Relaxed structures from a DFT study of CF adsorbed on hydroxylated monoclinic ZrO2(-111), with 4.5 bridging OH per nm²

They can include metastable forms and reference structures, such as a clean host or a free molecule. Learned potentials proposed many of the starting structures, and made any amorphous part.

A slab (CFH12O78Zr36, net moment 1 μB), relaxed in r2SCAN+rVV10 with the first 45 atoms held:
128
Lattice="11.9703 0 0 -4.9808 11.1149 0 0 0 27" pbc="T T F"
H 0.136 2.003 5.001
H 6.455 5.707 5.001
H 0.808 9.414 5
H 7.439 2.711 5.131
H 1.79 6.416 5.131
H -3.862 10.115 5.135
O -0.314 2.757 5.399
O 6.005 6.461 5.4
O 0.357 10.167 5.4
O 7.946 3.331 5.665
O 2.297 7.037 5.664
O -3.355 10.739 5.665
O 10.665 0.424 6.316
O 5.014 4.129 6.315
O -0.636 7.834 6.316
O 4.149 0.677 6.63
O 8.146 0.699 6.563
Zr 9.684 2.355 6.648
O -1.501 4.382 6.631
O 2.496 4.404 6.561
Zr 4.033 6.059 6.648
O -3.155 8.109 6.562
O 4.819 8.087 6.63
Zr -1.617 9.764 6.647
Zr 3.741 2.632 7.046
Zr -1.91 6.337 7.046
Zr 4.411 10.042 7.046
Zr 6.226 0.108 7.101
Zr 0.575 3.813 7.1
Zr 6.894 7.518 7.101
O 1.75 2.014 7.175
O 8.07 5.719 7.178
O 2.42 9.424 7.178
Zr 0.501 0.4 7.405
Zr 6.821 4.106 7.405
Zr 1.17 7.811 7.405
O 5.89 2.14 7.743
O 0.24 5.845 7.743
O 6.559 9.55 7.743
O -0.659 2.231 8.026
O 5.661 5.936 8.027
O 0.011 9.641 8.027
O 8.57 3.07 8.241
O 2.919 6.775 8.241
O -2.731 10.48 8.24
O 3.792 3.013 8.989
O -1.854 6.719 8.992
O 4.464 10.414 8.986
O 6.676 0.188 9.302
O 1.03 3.895 9.333
O 7.359 7.602 9.321
O 0.243 0.311 9.548
O 0.913 7.726 9.538
O 6.567 4.031 9.551
Zr 5.553 2.03 9.835
Zr 6.244 9.432 9.85
Zr -0.112 5.747 9.873
O -1.405 4.159 10.03
O 4.912 7.879 10.02
O 4.247 0.465 10.052
Zr 0.394 9.738 10.132
Zr -0.285 2.331 10.165
Zr 6.047 6.057 10.171
Zr 8.616 3.558 10.264
Zr 2.971 7.259 10.255
Zr -2.694 10.948 10.291
O 9.731 1.721 10.394
O 4.091 5.43 10.429
O -1.551 9.145 10.404
Zr 8.424 0.157 10.568
Zr 2.761 3.866 10.584
Zr -2.838 7.579 10.619
O 1.775 1.86 10.908
O 8.107 5.6 10.919
O 2.441 9.284 10.88
O 7.281 1.978 11.09
O 1.65 5.715 11.119
O -4.016 9.395 11.13
O 4.528 2.873 11.443
O 5.217 10.326 11.439
O -1.094 6.585 11.466
O -0.243 2.749 12.211
O 6.096 6.566 12.185
O 0.415 10.175 12.182
O 8.972 3.583 12.366
O 3.312 7.381 12.406
O -2.338 11.035 12.445
O 8.065 0.047 12.676
O 2.428 3.773 12.683
O -3.02 7.565 12.727
Zr 7.806 5.492 13.031
Zr 2.182 9.174 13.025
Zr 1.503 1.757 13.052
O 6.585 3.916 13.222
Zr 7.787 2.092 13.296
Zr 2.112 5.802 13.325
Zr 4.577 3.339 13.357
O 0.899 7.6 13.367
Zr 5.228 10.65 13.382
O 0.281 0.139 13.493
Zr -1.023 6.791 13.534
Zr -3.636 9.434 13.491
Zr 4.452 0.087 13.64
O 6.388 8.877 13.743
O 9.82 1.486 13.796
O 5.841 1.603 13.849
Zr -1.371 3.453 13.803
O 4.176 5.257 13.77
Zr 4.959 7.261 13.804
O 0.195 5.138 13.869
O -2.354 5.294 14.036
O 3.312 1.83 14.098
O 3.937 9.193 14.152
O 6.695 6.311 14.728
O -1.896 10.106 14.715
O 1.021 10.059 14.688
O 0.382 2.567 14.774
O 8.616 3.076 15.033
O 3.002 6.825 15.041
H 7.291 6.967 15.162
O -3.403 8.163 15.246
H 0.878 3.159 15.347
H -1.622 9.365 15.319
H 8.196 3.84 15.444
C -2.2 7.644 15.36
H 1.475 10.448 15.441
H 2.538 7.554 15.467
F -2.132 6.849 16.495

A slab (CFH12O78Zr36, net moment 1 μB), relaxed in r2SCAN+rVV10 with the first 45 atoms held:
128
Lattice="11.9703 0 0 -4.9808 11.1149 0 0 0 27" pbc="T T F"
H 0.136 2.003 5.001
H 6.455 5.707 5.001
H 0.808 9.414 5
H 7.439 2.711 5.131
H 1.79 6.416 5.131
H -3.862 10.115 5.135
O -0.314 2.757 5.399
O 6.005 6.461 5.4
O 0.357 10.167 5.4
O 7.946 3.331 5.665
O 2.297 7.037 5.664
O -3.355 10.739 5.665
O 10.665 0.424 6.316
O 5.014 4.129 6.315
O -0.636 7.834 6.316
O 4.149 0.677 6.63
O 8.146 0.699 6.563
Zr 9.684 2.355 6.648
O -1.501 4.382 6.631
O 2.496 4.404 6.561
Zr 4.033 6.059 6.648
O -3.155 8.109 6.562
O 4.819 8.087 6.63
Zr -1.617 9.764 6.647
Zr 3.741 2.632 7.046
Zr -1.91 6.337 7.046
Zr 4.411 10.042 7.046
Zr 6.226 0.108 7.101
Zr 0.575 3.813 7.1
Zr 6.894 7.518 7.101
O 1.75 2.014 7.175
O 8.07 5.719 7.178
O 2.42 9.424 7.178
Zr 0.501 0.4 7.405
Zr 6.821 4.106 7.405
Zr 1.17 7.811 7.405
O 5.89 2.14 7.743
O 0.24 5.845 7.743
O 6.559 9.55 7.743
O -0.659 2.231 8.026
O 5.661 5.936 8.027
O 0.011 9.641 8.027
O 8.57 3.07 8.241
O 2.919 6.775 8.241
O -2.731 10.48 8.24
O 3.797 3.02 8.988
O -1.854 6.713 8.995
O 4.474 10.42 8.996
O 6.677 0.19 9.322
O 1.033 3.899 9.313
O 7.36 7.596 9.304
O 0.226 0.305 9.549
O 6.567 4.019 9.547
O 0.911 7.728 9.546
Zr 5.549 2.034 9.836
Zr -0.102 5.733 9.841
Zr 6.241 9.425 9.849
O 4.237 0.462 10.02
O 4.921 7.867 10.024
Zr -0.28 2.33 10.144
O -1.408 4.159 10.051
Zr 6.049 6.032 10.183
Zr 0.379 9.747 10.172
Zr 8.61 3.536 10.286
Zr 2.971 7.26 10.255
Zr -2.689 10.955 10.252
O 4.089 5.432 10.439
O -1.566 9.131 10.442
O 9.734 1.727 10.481
Zr 8.426 0.148 10.569
Zr 2.767 3.868 10.579
Zr -2.896 7.556 10.592
O 1.773 1.867 10.883
O 8.124 5.561 10.929
O 2.443 9.287 10.894
O 1.646 5.706 11.109
O -4.01 9.413 11.148
O 7.246 1.978 11.165
O 4.528 2.89 11.454
O -1.132 6.564 11.465
O 5.221 10.276 11.471
O -0.214 2.794 12.191
O 6.088 6.52 12.241
O 0.438 10.255 12.207
O 3.343 7.366 12.402
O -2.352 11.069 12.417
O 8.973 3.594 12.577
O 8.138 0.051 12.684
O 2.421 3.759 12.696
O -3.217 7.469 12.72
Zr 1.527 1.77 13.023
Zr 2.178 9.193 13.024
Zr 7.823 5.484 13.059
Zr 7.614 2.031 13.249
O 0.926 7.62 13.235
Zr 2.142 5.817 13.305
Zr -3.542 9.497 13.336
O 0.225 0.189 13.379
Zr 4.542 3.268 13.388
O 6.554 3.867 13.35
Zr -1.08 7.021 13.379
Zr 5.273 10.585 13.411
Zr -1.154 3.761 13.709
O 5.766 1.469 13.833
O 4.164 5.223 13.814
O 0.196 5.296 13.836
Zr 4.962 7.222 13.811
O -1.478 8.955 13.797
Zr -0.703 10.956 13.796
O 6.478 8.896 13.861
O 3.298 1.754 14.131
O 3.979 9.153 14.134
O -2.347 5.502 14.174
O 9.567 1.383 14.266
O 0.448 2.667 14.701
O 6.695 6.271 14.809
O 1.054 9.989 14.769
O 2.976 6.852 15.034
O -2.639 10.538 15.061
C 9.66 2.397 15.207
H 7.209 6.88 15.349
H 1.566 10.574 15.337
H 2.525 7.607 15.428
H 1.913 0.183 15.468
H 0.242 2.202 15.516
O 8.246 2.66 15.453
H 8.137 3.57 15.762
F 10.156 1.841 16.385

A slab (CFH12O78Zr36, net moment 1 μB), relaxed in r2SCAN+rVV10 with the first 45 atoms held:
128
Lattice="11.9703 0 0 -4.9808 11.1149 0 0 0 27" pbc="T T F"
H 0.136 2.003 5.001
H 6.455 5.707 5.001
H 0.808 9.414 5
H 7.439 2.711 5.131
H 1.79 6.416 5.131
H -3.862 10.115 5.135
O -0.314 2.757 5.399
O 6.005 6.461 5.4
O 0.357 10.167 5.4
O 7.946 3.331 5.665
O 2.297 7.037 5.664
O -3.355 10.739 5.665
O 10.665 0.424 6.316
O 5.014 4.129 6.315
O -0.636 7.834 6.316
O 4.149 0.677 6.63
O 8.146 0.699 6.563
Zr 9.684 2.355 6.648
O -1.501 4.382 6.631
O 2.496 4.404 6.561
Zr 4.033 6.059 6.648
O -3.155 8.109 6.562
O 4.819 8.087 6.63
Zr -1.617 9.764 6.647
Zr 3.741 2.632 7.046
Zr -1.91 6.337 7.046
Zr 4.411 10.042 7.046
Zr 6.226 0.108 7.101
Zr 0.575 3.813 7.1
Zr 6.894 7.518 7.101
O 1.75 2.014 7.175
O 8.07 5.719 7.178
O 2.42 9.424 7.178
Zr 0.501 0.4 7.405
Zr 6.821 4.106 7.405
Zr 1.17 7.811 7.405
O 5.89 2.14 7.743
O 0.24 5.845 7.743
O 6.559 9.55 7.743
O -0.659 2.231 8.026
O 5.661 5.936 8.027
O 0.011 9.641 8.027
O 8.57 3.07 8.241
O 2.919 6.775 8.241
O -2.731 10.48 8.24
O 3.802 3.001 8.989
O -1.855 6.732 8.982
O 4.464 10.427 8.996
O 6.702 0.195 9.335
O 1.035 3.892 9.305
O 7.345 7.618 9.328
O 0.244 0.32 9.542
O 6.564 4.019 9.548
O 0.911 7.725 9.548
Zr 5.581 2.021 9.846
Zr -0.094 5.731 9.838
Zr 6.203 9.468 9.886
O 4.256 0.463 10.004
O -1.41 4.176 9.994
O 4.907 7.867 10.02
Zr -0.282 2.34 10.164
Zr 6.03 6.052 10.161
Zr 0.402 9.754 10.175
Zr -2.672 10.972 10.241
Zr 8.619 3.566 10.26
Zr 2.963 7.248 10.258
O 9.744 1.745 10.414
O 4.089 5.417 10.417
O -1.549 9.138 10.429
Zr 8.471 0.148 10.633
Zr 2.771 3.848 10.576
Zr -2.884 7.578 10.568
O 1.784 1.862 10.882
O 8.073 5.61 10.883
O 2.461 9.269 10.896
O 7.318 1.997 11.137
O 1.631 5.675 11.096
O -3.98 9.426 11.117
O 4.551 2.871 11.442
O -1.139 6.568 11.434
O 5.217 10.294 11.482
O -0.183 2.881 12.169
O 6.069 6.538 12.219
O 0.467 10.261 12.194
O 8.97 3.739 12.383
O 3.308 7.284 12.38
O -2.267 11.082 12.393
O 8.073 0.031 12.745
O 2.452 3.749 12.678
O -3.208 7.495 12.696
Zr 1.501 1.78 13.025
Zr 7.838 5.506 13.027
Zr 2.227 9.161 13.017
O 0.918 7.587 13.213
O 0.305 0.14 13.32
Zr 7.774 2.102 13.32
O 6.585 3.892 13.305
Zr 2.059 5.763 13.305
Zr -3.394 9.55 13.281
Zr 4.593 3.239 13.378
Zr -1.065 6.979 13.36
O 9.868 1.637 13.54
Zr 5.212 10.775 13.556
Zr -1.353 3.597 13.753
O 0.152 5.214 13.843
Zr 4.888 7.108 13.796
O -1.414 8.951 13.755
Zr -0.608 10.984 13.797
O 5.835 1.494 13.87
O 4.143 5.186 13.852
F 6.62 8.855 13.912
O 4.078 9.036 14.027
O 3.317 1.767 14.115
O -2.353 5.507 14.136
O 0.357 2.582 14.741
O 6.69 6.296 14.771
O 1.115 9.962 14.759
O 8.735 3.106 15.019
O 2.897 6.811 15.023
O -2.565 10.536 15.037
H 1.664 10.557 15.286
H 1.945 0.162 15.436
H 0.852 3.125 15.362
H 7.186 6.82 15.406
H 2.436 7.56 15.42
H 8.296 3.825 15.486
C 4.881 11.068 15.823
O 9.664 0.092 16.953

A slab (H12O78Zr36), relaxed in r2SCAN+rVV10 with the first 45 atoms held:
126
Lattice="11.9703 0 0 -4.9808 11.1149 0 0 0 27" pbc="T T F"
H 0.136 2.003 5.001
H 6.455 5.707 5.001
H 0.808 9.414 5
H 7.439 2.711 5.131
H 1.79 6.416 5.131
H -3.862 10.115 5.135
O -0.314 2.757 5.399
O 6.005 6.461 5.4
O 0.357 10.167 5.4
O 7.946 3.331 5.665
O 2.297 7.037 5.664
O -3.355 10.739 5.665
O 10.665 0.424 6.316
O 5.014 4.129 6.315
O -0.636 7.834 6.316
O 4.149 0.677 6.63
O 8.146 0.699 6.563
Zr 9.684 2.355 6.648
O -1.501 4.382 6.631
O 2.496 4.404 6.561
Zr 4.033 6.059 6.648
O -3.155 8.109 6.562
O 4.819 8.087 6.63
Zr -1.617 9.764 6.647
Zr 3.741 2.632 7.046
Zr -1.91 6.337 7.046
Zr 4.411 10.042 7.046
Zr 6.226 0.108 7.101
Zr 0.575 3.813 7.1
Zr 6.894 7.518 7.101
O 1.75 2.014 7.175
O 8.07 5.719 7.178
O 2.42 9.424 7.178
Zr 0.501 0.4 7.405
Zr 6.821 4.106 7.405
Zr 1.17 7.811 7.405
O 5.89 2.14 7.743
O 0.24 5.845 7.743
O 6.559 9.55 7.743
O -0.659 2.231 8.026
O 5.661 5.936 8.027
O 0.011 9.641 8.027
O 8.57 3.07 8.241
O 2.919 6.775 8.241
O -2.731 10.48 8.24
O 3.798 3.015 8.983
O -1.852 6.722 8.989
O 4.465 10.431 8.984
O 6.678 0.19 9.312
O 1.036 3.893 9.314
O 7.357 7.613 9.315
O 0.243 0.311 9.546
O 6.561 4.025 9.549
O 0.911 7.728 9.544
Zr 5.565 2.032 9.836
Zr -0.082 5.727 9.831
Zr 6.224 9.441 9.844
O 4.247 0.457 10.025
O -1.403 4.168 10.005
O 4.907 7.879 9.981
Zr -0.291 2.333 10.169
Zr 6.048 6.05 10.17
Zr 0.382 9.742 10.163
Zr 8.614 3.586 10.287
Zr 2.974 7.271 10.268
Zr -2.68 10.954 10.266
O 9.741 1.726 10.422
O 4.097 5.433 10.437
O -1.559 9.127 10.433
Zr 8.421 0.166 10.573
Zr 2.773 3.87 10.573
Zr -2.889 7.55 10.596
O 1.786 1.859 10.891
O 8.093 5.604 10.906
O 2.428 9.295 10.896
O 7.296 1.993 11.097
O 1.651 5.704 11.099
O -4.01 9.405 11.121
O 4.527 2.87 11.425
O -1.099 6.569 11.431
O 5.185 10.287 11.433
O -0.221 2.835 12.191
O 6.098 6.638 12.16
O 0.415 10.219 12.224
O 9.014 3.617 12.391
O 3.324 7.381 12.399
O -2.274 11.026 12.431
O 8.083 0.059 12.688
O 2.442 3.764 12.674
O -3.114 7.534 12.719
Zr 1.525 1.795 13.017
Zr 2.215 9.178 13.04
O 0.251 0.207 13.195
O 6.584 3.875 13.203
Zr 7.737 5.595 13.166
Zr 7.785 2.11 13.303
Zr 4.598 3.296 13.347
Zr 2.154 5.809 13.311
O 0.934 7.586 13.303
Zr -3.61 9.526 13.335
Zr -1.01 6.849 13.364
Zr 5.234 10.683 13.369
O 5.823 1.501 13.826
O 9.83 1.518 13.825
Zr -1.369 3.521 13.777
O 0.196 5.177 13.827
O 4.186 5.229 13.754
O 6.498 8.984 13.84
Zr -0.6 11.078 13.758
Zr 5.047 7.223 13.851
O 3.329 1.8 14.11
O -2.308 5.442 14.11
O -1.413 8.843 14.131
O 3.981 9.196 14.146
O 6.666 6.323 14.649
O 0.401 2.555 14.757
O 1.043 10.016 14.787
O 8.61 3.142 15.033
O 3.012 6.817 15.043
O -2.687 10.566 15.044
H -1.542 8.971 15.081
H 0.907 3.187 15.279
H 8.164 3.892 15.443
H 1.585 10.575 15.353
H 1.847 0.179 15.489
H 2.566 7.564 15.458
